Relaxed crystal structures

Nd3MnAlS7 (P63), relaxed in r2SCAN:
{"group": "P6_3", "cell": {"a": 10.001, "c": 6.157}, "sites": [["Nd", "6c", 0.1477, 0.3776, 0], ["Mn", "2a", 0, 0, 0.3025], ["Al", "2b", "1/3", "2/3", 0.4214], ["S", "2b", "1/3", "2/3", 0.7826], ["S", "6c", 0.0957, 0.2373, 0.5664], ["S", "6c", 0.0977, 0.5767, 0.2739]]}

MnCr2S4 (Fd-3m), relaxed in r2SCAN:
{"group": "Fd-3m", "origin": 2, "cell": {"a": 10.105}, "sites": [["Mn", "8a", 0.125, 0.125, 0.125], ["Cr", "16d", 0.5, 0.5, 0.5], ["S", "32e", 0.2612, 0.2612, 0.2612]]}

MnCr2S4 (C2/m), relaxed in r2SCAN:
{"group": "I2/m", "cell": {"a": 5.972, "b": 3.504, "c": 11.659, "beta": 90.54}, "sites": [["Mn", "2a", 0, 0, 0], ["Cr", "4i", 0.9839, 0, 0.2571], ["S", "4i", 0.3399, 0, 0.3597], ["S", "4i", 0.3317, 0, 0.8701]]}

AlCr3S6 (Pna21), relaxed in r2SCAN:
{"group": "Pna2_1", "cell": {"a": 6.094, "b": 10.498, "c": 11.24}, "sites": [["Al", "4a", 0.162, 0.1597, 0], ["Cr", "4a", 0.1621, 0.1652, 0.5859], ["Cr", "4a", 0.6608, 0.0125, 0.8041], ["Cr", "4a", 0.8239, 0.1594, 0.3129], ["S", "4a", 0.9898, 0.3242, 0.4357], ["S", "4a", 0.5184, 0.4853, 0.4393], ["S", "4a", 0.6597, 1.0039, 0.1918], ["S", "4a", 0.1624, 0.1623, 0.2032], ["S", "4a", 0.841, 0.1767, 0.6981], ["S", "4a", 0.5093, 0.1581, 0.945]]}

AlCr3S6 (Imm2), relaxed in r2SCAN:
{"group": "Imm2", "cell": {"a": 7.043, "b": 21.116, "c": 9.956}, "sites": [["Al", "2a", 0, 0, 0], ["Al", "4d", 0, 0.332, 0.0073], ["Al", "2b", 0.5, 0, 0.2537], ["Cr", "4c", 0.2398, 0, 0.6263], ["Cr", "8e", 0.2442, 0.3326, 0.6259], ["Cr", "4d", 0, 0.0849, 0.3807], ["Cr", "4d", 0, 0.2549, 0.3889], ["Cr", "4d", 0, 0.4135, 0.3792], ["S", "4c", 0.2628, 0, 0.8691], ["S", "8e", 0.2635, 0.3327, 0.8745], ["S", "4d", 0, 0.0876, 0.1342], ["S", "4d", 0, 0.2443, 0.1392], ["S", "4d", 0, 0.4209, 0.136], ["S", "4c", 0.234, 0, 0.3842], ["S", "8e", 0.2318, 0.3342, 0.3906], ["S", "4d", 0.5, 0.0872, 0.1222], ["S", "4d", 0.5, 0.2427, 0.124], ["S", "4d", 0.5, 0.4229, 0.1159]]}

MnCr2S4 (P63mc), relaxed in r2SCAN:
{"group": "P6_3mc", "cell": {"a": 7.109, "c": 11.521}, "sites": [["Cr", "6c", 0.1684, 0.8316, 0.25], ["Cr", "2b", "1/3", "2/3", 0.5168], ["Mn", "2b", "1/3", "2/3", 0.9342], ["Mn", "2a", 0, 0, 0.5523], ["S", "2a", 0, 0, 0.3521], ["S", "2b", "1/3", "2/3", 0.1413], ["S", "6c", 0.4815, 0.5185, 0.3776], ["S", "6c", 0.1702, 0.8298, 0.6392]]}

MnCr2S4 (P63mc), relaxed in HSE06:
{"group": "P6_3mc", "cell": {"a": 7.138, "c": 11.59}, "sites": [["Cr", "6c", 0.1696, 0.8304, 0.25], ["Cr", "2b", "1/3", "2/3", 0.516], ["Mn", "2b", "1/3", "2/3", 0.9332], ["Mn", "2a", 0, 0, 0.5479], ["S", "2a", 0, 0, 0.3472], ["S", "2b", "1/3", "2/3", 0.1421], ["S", "6c", 0.4798, 0.5202, 0.3771], ["S", "6c", 0.1704, 0.8296, 0.6401]]}

MnCr2S4 (Fd-3m), relaxed in HSE06:
{"group": "Fd-3m", "origin": 2, "cell": {"a": 10.151}, "sites": [["Mn", "8a", 0.125, 0.125, 0.125], ["Cr", "16d", 0.5, 0.5, 0.5], ["S", "32e", 0.2621, 0.2621, 0.2621]]}

MnCr2S4 (C2/m), relaxed in r2SCAN:
{"group": "I2/m", "cell": {"a": 6.048, "b": 3.483, "c": 12.378, "beta": 107.31}, "sites": [["Mn", "2a", 0, 0, 0], ["Cr", "4i", 0.5, 0, 0.247], ["S", "4i", 0.7736, 0, 0.1392], ["S", "4i", 0.2494, 0, 0.3675]]}
